Relaxed surfaces of Fe6CoIn (P4/mmm)

Miller indices refer to the conventional cell with roughly a = 4.2 Å, c = 5.9 Å. A slab's termination, or an adsorbate's site, needn't be the most stable one. Unless it was free, the lattice is the bulk crystal's, which may come from another functional.

A (112) slab (6 Co, 36 Fe and 6 In atoms, net moment 109.3 μB), relaxed in r2SCAN:
48
Lattice="5.8326 0 0 0 8.3538 0 0 0 24.9744" pbc="T T F"
In 2.916 4.394 6.799
Fe 0 0.215 7.322
Fe 1.599 2.111 7.309
Fe 4.233 2.111 7.309
Fe 0 4.364 7.33
Fe 1.394 6.518 7.425
Fe 4.438 6.518 7.425
Co 2.916 0.107 7.461
Fe 1.419 0.083 9.295
Fe 4.414 0.083 9.295
Fe 1.513 4.444 9.347
Fe 4.32 4.444 9.347
In 0 2.304 9.401
Fe 2.916 2.264 9.403
Co 0 6.428 9.38
Fe 2.916 6.428 9.352
Fe 1.475 6.355 11.342
Fe 4.357 6.355 11.342
Fe 0 4.389 11.404
Co 2.916 4.373 11.408
Fe 0 0.213 11.474
In 2.916 0.202 11.459
Fe 1.454 2.39 11.587
Fe 4.379 2.39 11.587
Fe 1.462 4.346 13.388
Fe 4.37 4.346 13.388
In 0 6.534 13.516
Fe 2.916 6.523 13.5
Fe 1.441 0.381 13.633
Fe 4.392 0.381 13.633
Fe 2.916 2.347 13.57
Co 0 2.363 13.566
Fe 0 0.307 15.623
Co 2.916 0.308 15.594
Fe 1.403 2.291 15.627
Fe 4.429 2.291 15.627
In 2.916 4.432 15.573
Fe 0 4.471 15.572
Fe 1.497 6.653 15.679
Fe 4.335 6.653 15.679
Fe 1.522 0.218 17.549
Fe 4.311 0.218 17.549
Co 0 6.629 17.514
Fe 2.916 2.372 17.644
Fe 1.317 4.624 17.665
Fe 4.516 4.624 17.665
Fe 2.916 6.521 17.652
In 0 2.341 18.175

A (111) slab (5 Co, 30 Fe and 5 In atoms, net moment 91.4 μB), relaxed in r2SCAN with the first 16 atoms held:
40
Lattice="5.8326 0 0 2.9163 6.6536 0 0 0 26.7296" pbc="T T F"
In 2.916 2.819 11.102
Fe 5.833 2.819 11.102
Fe 1.458 0.71 11.696
Fe 4.374 0.71 11.696
Fe 2.916 5.507 12.413
Co 5.833 5.507 12.413
Fe 4.374 3.649 13.129
Fe 7.291 3.649 13.129
Fe 2.916 1.541 13.723
In 5.833 1.541 13.723
Fe 4.374 6.086 14.317
Fe 7.291 6.086 14.317
Co 2.916 4.228 15.034
Fe 5.833 4.228 15.034
Fe 1.458 2.371 15.75
Fe 4.374 2.371 15.75
Fe 5.833 1.466 7.285
Co 2.916 1.352 7.436
In 5.833 4.097 8.048
Fe 4.293 6.246 7.982
Fe 7.372 6.246 7.982
Fe 2.916 4.14 8.509
Fe 1.409 2.058 9.089
Fe 4.424 2.058 9.089
Fe 2.916 0.136 9.828
Co 5.833 0.142 9.85
Fe 4.428 4.889 10.44
Fe 7.237 4.889 10.44
In 2.916 0.26 16.37
Fe 5.833 0.266 16.355
Fe 4.318 4.835 16.987
Fe 7.347 4.835 16.987
Co 5.833 2.945 17.57
Fe 2.916 2.907 17.676
Fe 1.338 1.098 18.359
Fe 4.495 1.098 18.359
Fe 5.833 5.516 18.873
Fe 4.526 3.458 19.423
Fe 7.14 3.458 19.423
In 2.916 5.642 19.367

A (100) slab (3 Co, 18 Fe and 3 In atoms, net moment 54.8 μB), relaxed in r2SCAN with the first 8 atoms held:
24
Lattice="4.1243 0 0 0 5.9805 0 0 0 24.6507" pbc="T T F"
Fe 0 0 11.294
Fe 2.062 1.635 11.294
Co 0 2.99 11.294
Fe 2.062 4.345 11.294
In 2.062 0 13.356
Fe 0 1.635 13.356
Fe 2.062 2.99 13.356
Fe 0 4.345 13.356
Fe 2.062 1.639 7.121
Fe 2.062 4.342 7.121
Fe 0 0 7.296
Co 0 2.99 7.295
In 2.062 0 9.24
Fe 0 1.622 9.221
Fe 2.062 2.99 9.206
Fe 0 4.358 9.221
Fe 0 0 15.398
Co 0 2.99 15.367
Fe 2.062 1.58 15.48
Fe 2.062 4.401 15.48
Fe 0 1.626 17.273
Fe 0 4.355 17.273
Fe 2.062 2.99 17.486
In 2.062 0 17.874

A (001) slab (2 Co, 12 Fe and 2 In atoms, net moment 37.3 μB), relaxed in r2SCAN with the first 8 atoms held:
16
Lattice="4.1243 0 0 0 4.1243 0 0 0 24.6658" pbc="T T F"
Co 0 0 10.16
Fe 2.062 2.062 10.16
Fe 2.062 0 11.515
Fe 0 2.062 11.515
Fe 0 0 13.15
In 2.062 2.062 13.15
Fe 2.062 0 14.786
Fe 0 2.062 14.786
In 2.062 2.062 7.005
Fe 0 0 7.386
Fe 2.062 0 8.769
Fe 0 2.062 8.769
Co 0 0 16.177
Fe 2.062 2.062 16.172
Fe 2.062 0 17.471
Fe 0 2.062 17.471

A (114) slab (8 Co, 48 Fe and 8 In atoms, net moment 146.1 μB), relaxed in r2SCAN:
64
Lattice="5.8326 0 0 0 13.1089 0 0 0 24.7345" pbc="T T F"
Fe 1.461 12.473 7.311
Fe 4.371 12.473 7.311
In 2.916 7.897 7.613
Fe 2.916 1.307 7.774
Co 0 1.218 7.877
Fe 0 8.058 7.967
Fe 1.345 3.149 8.29
Fe 4.488 3.149 8.29
Fe 1.418 9.974 8.5
Fe 4.415 9.974 8.5
In 0 5.391 8.709
Fe 2.916 5.358 9.1
Fe 0 11.848 9.109
Co 2.916 11.843 9.097
Fe 1.502 0.682 9.628
Fe 4.331 0.682 9.628
Fe 1.464 7.345 9.834
Fe 4.369 7.345 9.834
Fe 0 2.749 10.366
In 2.916 2.782 10.381
Co 0 9.28 10.42
Fe 2.916 9.287 10.395
Fe 1.449 11.181 10.956
Fe 4.384 11.181 10.956
Fe 1.417 4.817 11.095
Fe 4.416 4.817 11.095
In 0 0.141 11.691
Fe 2.916 0.132 11.712
Fe 0 6.691 11.736
Co 2.916 6.679 11.73
Fe 1.467 8.592 12.25
Fe 4.366 8.592 12.25
Fe 1.449 2.189 12.485
Fe 4.383 2.189 12.485
Co 0 4.101 13.005
Fe 2.916 4.09 12.998
Fe 0 10.648 13.023
In 2.916 10.639 13.043
Fe 1.5 5.963 13.64
Fe 4.333 5.963 13.64
Fe 1.468 12.708 13.779
Fe 4.365 12.708 13.779
Fe 0 1.493 14.34
Co 2.916 1.501 14.314
In 0 7.998 14.353
Fe 2.916 8.031 14.368
Fe 1.452 3.435 14.901
Fe 4.38 3.435 14.901
Fe 1.414 10.098 15.106
Fe 4.418 10.098 15.106
Fe 0 5.422 15.634
Co 0 12.047 15.638
Fe 2.916 12.041 15.625
In 2.916 5.389 16.025
Fe 1.499 0.806 16.234
Fe 4.334 0.806 16.234
Fe 1.571 7.632 16.444
Fe 4.261 7.632 16.444
Fe 2.916 2.722 16.768
Co 2.916 9.562 16.858
Fe 0 9.473 16.96
In 0 2.884 17.122
Fe 1.455 11.416 17.424
Fe 4.378 11.416 17.424

A (101) slab (4 Co, 24 Fe and 4 In atoms, net moment 72.9 μB), relaxed in r2SCAN with the first 10 atoms held:
32
Lattice="4.1243 0 0 0 7.2647 0 0 0 27.7619" pbc="T T F"
Fe 2.062 1.236 12.104
Fe 0 5.099 12.263
Fe 0 2.582 13.032
Fe 2.062 6.214 13.032
Fe 0 0.065 13.801
Fe 2.062 3.928 13.96
In 2.062 1.411 14.73
Co 0 5.043 14.73
Fe 2.062 6.159 15.499
Fe 0 2.757 15.658
Fe 2.062 1.419 7.326
In 2.062 5.995 7.715
Co 0 2.45 8.124
Fe 2.062 3.579 8.708
Fe 0 0.187 8.805
Fe 0 4.944 9.571
Fe 2.062 1.302 9.663
Fe 0 2.418 10.45
Fe 2.062 6.264 10.485
Co 0 0.106 11.312
In 2.062 3.77 11.341
Fe 0 0.223 16.395
Fe 2.062 3.859 16.428
Fe 0 5.014 17.185
Fe 2.062 1.527 17.337
Co 0 2.713 18.041
In 2.062 6.284 18.328
Fe 0 0.528 18.87
Fe 2.062 3.737 18.968
Fe 0 5.008 19.629
Fe 2.062 1.488 19.756
Fe 0 2.73 20.379

A (213) slab (8 Co, 48 Fe and 8 In atoms, net moment 146.2 μB), relaxed in r2SCAN with the first 24 atoms held:
64
Lattice="8.3538 0 0 2.0362 8.9946 0 0 0 24.9806" pbc="T T F"
Fe 6.47 3.263 10.555
Fe 4.281 4.704 10.798
Fe 8.458 4.704 10.798
Fe 2.093 6.145 11.041
Fe 6.47 6.1 11.232
In 4.281 7.541 11.475
Co 8.458 7.541 11.475
Fe 2.093 8.982 11.718
Fe 6.47 8.936 11.908
Fe 2.245 1.383 12.152
Fe 6.422 1.383 12.152
Fe 8.41 2.824 12.395
Fe 4.434 2.778 12.585
In 2.245 4.219 12.829
Co 6.422 4.219 12.829
Fe 8.41 5.661 13.072
Fe 4.434 5.615 13.262
Fe 2.245 7.056 13.506
Fe 6.422 7.056 13.506
Fe 8.41 8.497 13.749
Fe 4.434 8.452 13.939
In 0.209 0.898 14.183
Co 4.386 0.898 14.183
Fe 6.374 2.339 14.426
In 8.333 8.491 7.222
Fe 2.245 6.978 7.335
Fe 4.12 0.924 7.693
Co 4.11 8.529 7.686
Fe 8.498 0.946 7.941
Fe 2.195 2.344 8.148
Fe 6.361 2.328 8.231
Fe 4.08 3.886 8.433
In 6.353 5.244 8.469
Fe 8.508 3.686 8.563
Co 2.11 5.15 8.866
Fe 4.116 6.53 9.004
Fe 8.524 6.591 9.168
Fe 6.349 8.016 9.379
Fe 2.137 7.996 9.46
Fe 2.11 0.5 9.739
Fe 6.456 0.389 9.845
In 4.306 1.871 10.141
Co 8.45 1.854 10.153
Fe 2.09 3.265 10.379
Fe 2.409 2.266 14.563
Fe 4.389 3.732 14.837
Fe 8.56 3.706 14.812
Fe 6.421 5.102 15.134
Fe 2.347 5.175 15.264
Co 4.4 6.546 15.463
In 8.538 6.695 15.741
Fe 6.326 8.079 15.843
Fe 2.484 7.941 15.927
Fe 6.465 0.48 16.089
Fe 2.318 0.443 16.163
Fe 4.328 1.796 16.397
Fe 8.753 1.909 16.622
Co 2.386 3.259 16.701
Fe 8.74 4.429 17.083
Fe 4.327 4.706 17.072
In 6.447 3.098 17.256
Fe 6.387 5.995 17.373
Fe 2.383 6.036 17.476
Fe 4.436 7.414 17.613

A (211) slab (7 Co, 42 Fe and 7 In atoms, net moment 129 μB), relaxed in r2SCAN with the first 22 atoms held:
56
Lattice="7.2647 0 0 -2.5818 7.9448 0 0 0 26.5951" pbc="T T F"
Fe 3.632 3.211 11.094
Fe 2.341 7.184 11.094
Fe -0.175 6.526 11.494
Fe 1.346 2.418 11.576
In 6.094 1.761 11.976
Co 4.803 5.733 11.976
Fe 3.577 1.103 12.375
Fe 2.517 4.94 12.458
Fe 1.291 0.31 12.857
Fe 0 4.282 12.857
Fe 4.748 3.624 13.256
Fe 3.687 7.461 13.339
Co 2.462 2.831 13.738
In 1.171 6.803 13.738
Fe -1.346 6.146 14.138
Fe 0.175 2.038 14.22
Fe 4.923 1.38 14.619
Fe 3.632 5.352 14.619
Fe 2.406 0.723 15.019
Fe 1.346 4.559 15.101
In -1.171 3.902 15.501
Co -2.462 7.874 15.501
Fe 4.927 5.509 7.308
Fe 3.797 1.308 7.643
Fe 2.48 4.992 7.734
Fe -0.218 4.21 8.009
In 3.526 7.7 8.026
Fe 1.465 0.355 8.166
Co 4.784 3.564 8.58
Fe 1.045 6.99 8.844
Fe 2.418 2.768 8.912
Fe -1.226 6.083 9.293
Fe -0.002 2.105 9.351
Fe 4.785 1.416 9.748
Fe 3.69 5.402 9.792
Co 2.472 0.684 10.243
In 1.18 4.69 10.215
Fe 5.935 3.992 10.624
Fe -2.459 7.821 10.61
Fe 3.601 3.138 15.902
Fe 2.477 7.156 15.995
Fe 1.277 2.467 16.362
Fe -0.006 6.443 16.385
Fe 6.224 1.613 16.817
Fe 4.767 5.773 16.799
Co 2.474 4.951 17.134
Fe 1.206 0.358 17.626
In 3.797 0.975 17.65
Fe 0.156 4.252 17.794
Fe 4.832 3.58 18.063
Fe 3.605 7.409 18.15
Fe 2.32 3.032 18.468
Fe 1.288 6.368 18.507
Co -0.004 2.095 18.776
In -1.295 6.067 19.228
Fe 3.409 5.177 19.266

A (113) slab (7 Co, 42 Fe and 7 In atoms, net moment 127.8 μB), relaxed in r2SCAN with the first 20 atoms held:
56
Lattice="5.8326 0 0 2.9163 10.5976 0 0 0 25.3331" pbc="T T F"
Fe 4.374 7.909 10.988
Fe 7.291 7.909 10.988
Fe 2.916 9.877 11.284
Co 5.833 9.877 11.284
Fe 1.458 1.248 11.58
Fe 4.374 1.248 11.58
In 2.916 3.375 12.107
Fe 5.833 3.375 12.107
Fe 4.374 5.501 12.634
Fe 7.291 5.501 12.634
Co 2.916 7.47 12.93
Fe 5.833 7.47 12.93
Fe 4.374 9.438 13.226
Fe 7.291 9.438 13.226
Fe 2.916 0.967 13.753
In 5.833 0.967 13.753
Fe 1.458 3.094 14.28
Fe 4.374 3.094 14.28
Fe 2.916 5.062 14.576
Co 5.833 5.062 14.576
In 5.833 10.55 7.049
Fe 5.833 0.13 7.401
Fe 1.411 2.101 7.753
Fe 4.421 2.101 7.753
Fe 5.833 4.098 8.038
Co 2.916 3.986 8.162
Fe 4.249 5.938 8.357
Fe 7.416 5.938 8.357
In 2.916 8.204 8.572
Fe 5.833 8.207 8.91
Fe 4.393 10.286 9.331
Fe 7.273 10.286 9.331
Fe 2.916 1.666 9.667
Co 5.833 1.674 9.684
Fe 1.424 3.637 9.965
Fe 4.408 3.637 9.965
Fe 2.916 5.781 10.48
In 5.833 5.796 10.466
Fe 4.328 7.004 14.945
Fe 7.338 7.004 14.945
Fe 2.916 9.146 15.396
In 5.833 9.113 15.38
Fe 1.497 0.686 15.887
Fe 4.335 0.686 15.887
Co 2.916 2.698 16.196
Fe 5.833 2.676 16.181
Fe 1.4 4.634 16.549
Fe 4.432 4.634 16.549
Fe 5.833 6.722 16.965
In 2.916 6.665 17.429
Fe 4.27 8.968 17.5
Fe 7.395 8.968 17.5
Co 5.833 0.352 17.691
Fe 2.916 0.276 17.806
Fe 1.458 2.273 18.036
Fe 4.374 2.273 18.036

A (102) slab (5 Co, 30 Fe and 5 In atoms, net moment 91.3 μB), relaxed in r2SCAN with the first 12 atoms held:
40
Lattice="4.1243 0 0 0 10.1885 0 0 0 26.3311" pbc="T T F"
Fe 2.062 6.061 11.898
Fe 2.062 3.596 12.012
In 2.062 8.69 12.012
Fe 2.062 1.131 12.125
Fe 0 4.392 13.109
Co 0 1.927 13.222
Fe 0 7.021 13.222
Fe 0 9.65 13.336
Fe 2.062 2.722 14.319
Fe 2.062 0.257 14.433
In 2.062 5.351 14.433
Fe 2.062 7.981 14.546
In 2.062 4.963 7.102
Fe 2.062 10.066 7.282
Fe 2.062 7.666 7.383
Fe 0 0.663 8.399
Fe 0 6.099 8.446
Co 0 8.515 8.421
Fe 0 3.636 8.556
In 2.062 1.902 9.393
Fe 2.062 9.408 9.504
Fe 2.062 6.935 9.619
Fe 2.062 4.496 9.738
Fe 0 7.716 10.707
Fe 0 0.169 10.819
Co 0 5.274 10.833
Fe 0 2.789 10.887
Fe 0 1.062 15.543
Fe 0 3.679 15.628
Co 0 8.782 15.614
Fe 0 6.355 15.668
Fe 2.062 7.116 16.816
Fe 2.062 9.506 16.82
Fe 2.062 4.604 17.027
In 2.062 1.947 17.058
Fe 0 0.258 17.844
Co 0 5.627 17.896
Fe 0 8.023 17.905
Fe 0 3.346 18.018
Fe 2.062 6.234 18.963

A (312) slab (9 Co, 54 Fe and 9 In atoms, net moment 165.3 μB), relaxed in r2SCAN:
72
Lattice="8.3538 0 0 0.2091 10.1863 0 0 0 24.0156" pbc="T T F"
In 8.317 1.538 6.985
Fe 4.26 9.325 7.214
Fe 3.928 4.075 7.344
Fe 0.207 6.7 7.316
Fe 0.411 4.131 7.37
Fe 4.163 6.724 7.431
Co 4.06 1.612 7.507
Fe 8.522 9.114 7.473
In 6.335 5.096 7.973
Fe 6.143 2.466 8.422
Fe 2.064 2.597 8.363
Fe 6.503 7.717 8.407
Fe 6.372 10.153 8.357
Co 2.163 5.096 8.543
Fe 2.107 7.579 8.472
Fe 2.247 10.117 8.476
Fe 8.431 5.948 9.547
Fe 8.206 0.728 9.613
Fe 4.237 0.835 9.617
Fe 4.16 3.339 9.597
Fe 8.321 3.342 9.606
Fe 4.218 5.781 9.66
In 4.29 8.403 9.688
Co 8.461 8.428 9.684
Fe 6.477 9.39 10.737
In 2.03 1.617 10.835
Co 6.231 1.662 10.768
Fe 2.191 4.242 10.801
Fe 6.173 4.162 10.751
Fe 6.327 6.738 10.804
Fe 2.129 6.699 10.85
Fe 2.096 9.172 10.91
Fe 4.25 2.562 11.917
Fe 8.185 2.399 12.026
Co 4.177 5.01 12.008
In 8.354 5.01 12.008
Fe 0.168 7.62 11.989
Fe 4.281 10.103 12.008
Fe 8.458 10.103 12.008
Fe 4.104 7.457 12.098
Fe 6.258 0.847 13.106
Fe 2.027 3.281 13.212
Fe 6.225 3.32 13.165
Fe 6.163 5.777 13.215
Co 2.123 8.357 13.248
In 6.323 8.402 13.181
Fe 1.877 0.629 13.279
Fe 2.181 5.857 13.264
In 4.064 1.616 14.328
Co 8.246 1.591 14.332
Fe 4.136 4.238 14.355
Fe 4.194 6.68 14.418
Fe 8.386 6.677 14.41
Fe 4.117 9.185 14.398
Fe 8.502 9.291 14.403
Fe 8.276 4.071 14.469
Fe 6.247 2.44 15.544
Co 6.19 4.924 15.472
Fe 6.316 10.088 15.54
Fe 1.851 2.302 15.609
Fe 2.211 7.553 15.593
Fe 6.289 7.422 15.653
Fe 2.19 10.052 15.658
In 2.019 4.923 16.043
Fe 8.185 0.905 16.543
Co 4.294 8.407 16.508
Fe 4.191 3.295 16.584
Fe 7.942 5.888 16.645
Fe 8.146 3.319 16.699
Fe 4.425 5.945 16.672
Fe 4.093 0.694 16.801
In 8.391 8.481 17.03

A (201) slab (6 Co, 36 Fe and 6 In atoms, net moment 110 μB), relaxed in r2SCAN with the first 18 atoms held:
48
Lattice="4.1243 0 0 0 12.652 0 0 0 26.037" pbc="T T F"
In 2.062 4.982 11.069
Fe 0 11.308 11.069
Fe 2.062 0.201 11.602
Fe 0 6.527 11.602
Co 0 1.482 12.044
Fe 2.062 7.808 12.044
Fe 2.062 2.764 12.485
Fe 0 9.09 12.485
Fe 0 4.309 13.019
In 2.062 10.635 13.019
Fe 2.062 5.855 13.552
Fe 0 12.181 13.552
Fe 2.062 0.81 13.993
Co 0 7.136 13.993
Fe 0 2.091 14.435
Fe 2.062 8.417 14.435
In 2.062 3.637 14.968
Fe 0 9.963 14.968
Fe 0 0.495 7.326
Fe 2.062 1.786 7.796
Fe 0 7.684 7.934
Fe 2.062 9.125 8.164
Co 0 2.956 8.32
Fe 2.062 4.308 8.493
Fe 0 10.294 8.766
In 2.062 11.952 8.78
Fe 0 5.618 9.225
Fe 2.062 7.093 9.475
Fe 0 0.88 9.667
Fe 2.062 2.226 10.112
Co 0 8.417 10.139
Fe 2.062 9.796 10.505
Fe 0 3.467 10.588
Fe 0 5.161 15.456
Fe 2.062 11.463 15.514
Co 0 0.179 15.891
Fe 2.062 6.442 15.945
Fe 2.062 1.449 16.428
Fe 0 7.72 16.472
Fe 0 2.965 16.931
In 2.062 9.297 17.162
Fe 0 10.962 17.255
Fe 2.062 4.459 17.471
Co 0 5.708 17.716
Fe 2.062 12.167 17.872
Fe 0 0.791 18.175
Fe 2.062 6.86 18.267
In 2.062 2.323 19.033
